Relaxed surfaces of TaCu3Se4 (P-43m)

Miller indices refer to the conventional cell with roughly a = 5.6 Å. A slab's termination, or an adsorbate's site, needn't be the most stable one. Unless it was free, the lattice is the bulk crystal's, which may come from another functional.

A (110) slab (9 Cu, 12 Se and 3 Ta atoms), relaxed in r2SCAN+rVV10:
24
Lattice="5.614 0 0 0 7.9394 0 0 0 26.8331" pbc="T T F"
Se 1.426 4.096 7.425
Cu 0.148 5.975 7.829
Se 4.197 1.99 9.388
Ta 5.603 3.941 9.421
Cu 2.796 3.979 9.43
Se 4.175 6.003 9.516
Cu 5.548 1.959 11.4
Se 1.397 3.918 11.428
Cu 0.02 5.908 11.448
Se 1.394 7.925 11.422
Se 4.179 1.973 13.417
Se 4.197 5.917 13.417
Cu 2.792 7.916 13.417
Ta 5.598 7.924 13.417
Cu 5.548 1.959 15.433
Se 1.397 3.918 15.405
Cu 0.02 5.908 15.385
Se 1.394 7.925 15.412
Se 4.175 6.003 17.317
Se 4.197 1.99 17.445
Ta 5.603 3.941 17.412
Cu 2.796 3.979 17.403
Cu 0.148 5.975 19.004
Se 1.426 4.096 19.408

A (110) slab (15 Cu, 20 Se and 5 Ta atoms), relaxed in r2SCAN+rVV10 with the first 12 atoms held:
40
Lattice="5.614 0 0 0 7.9394 0 0 0 34.7725" pbc="T T F"
Se 1.412 0 15.413
Cu 0 1.985 15.401
Se 1.412 3.97 15.389
Cu 0 5.955 15.401
Se 4.202 1.973 17.386
Ta 0 3.97 17.386
Cu 2.807 3.97 17.386
Se 4.202 5.967 17.386
Se 1.412 0 19.359
Cu 0 1.985 19.371
Se 1.412 3.97 19.383
Cu 0 5.955 19.371
Se 1.435 4.112 7.426
Cu 0.15 5.988 7.826
Se 4.207 2.003 9.388
Cu 2.807 3.99 9.437
Ta 5.612 3.955 9.421
Se 4.182 6.015 9.521
Cu 5.56 1.972 11.399
Se 1.406 3.931 11.429
Se 1.405 7.938 11.42
Cu 0.032 5.92 11.454
Ta 5.612 0 13.416
Se 4.197 1.992 13.419
Se 4.205 5.937 13.421
Cu 2.805 7.935 13.415
Ta 5.612 0 21.356
Se 4.197 1.992 21.354
Se 4.205 5.937 21.351
Cu 2.805 7.935 21.358
Se 1.406 3.931 23.344
Cu 0.032 5.92 23.319
Cu 5.56 1.972 23.374
Se 1.405 7.938 23.352
Cu 2.807 3.99 25.335
Se 4.182 6.015 25.251
Se 4.207 2.003 25.384
Ta 5.612 3.955 25.351
Cu 0.15 5.988 26.947
Se 1.435 4.112 27.346
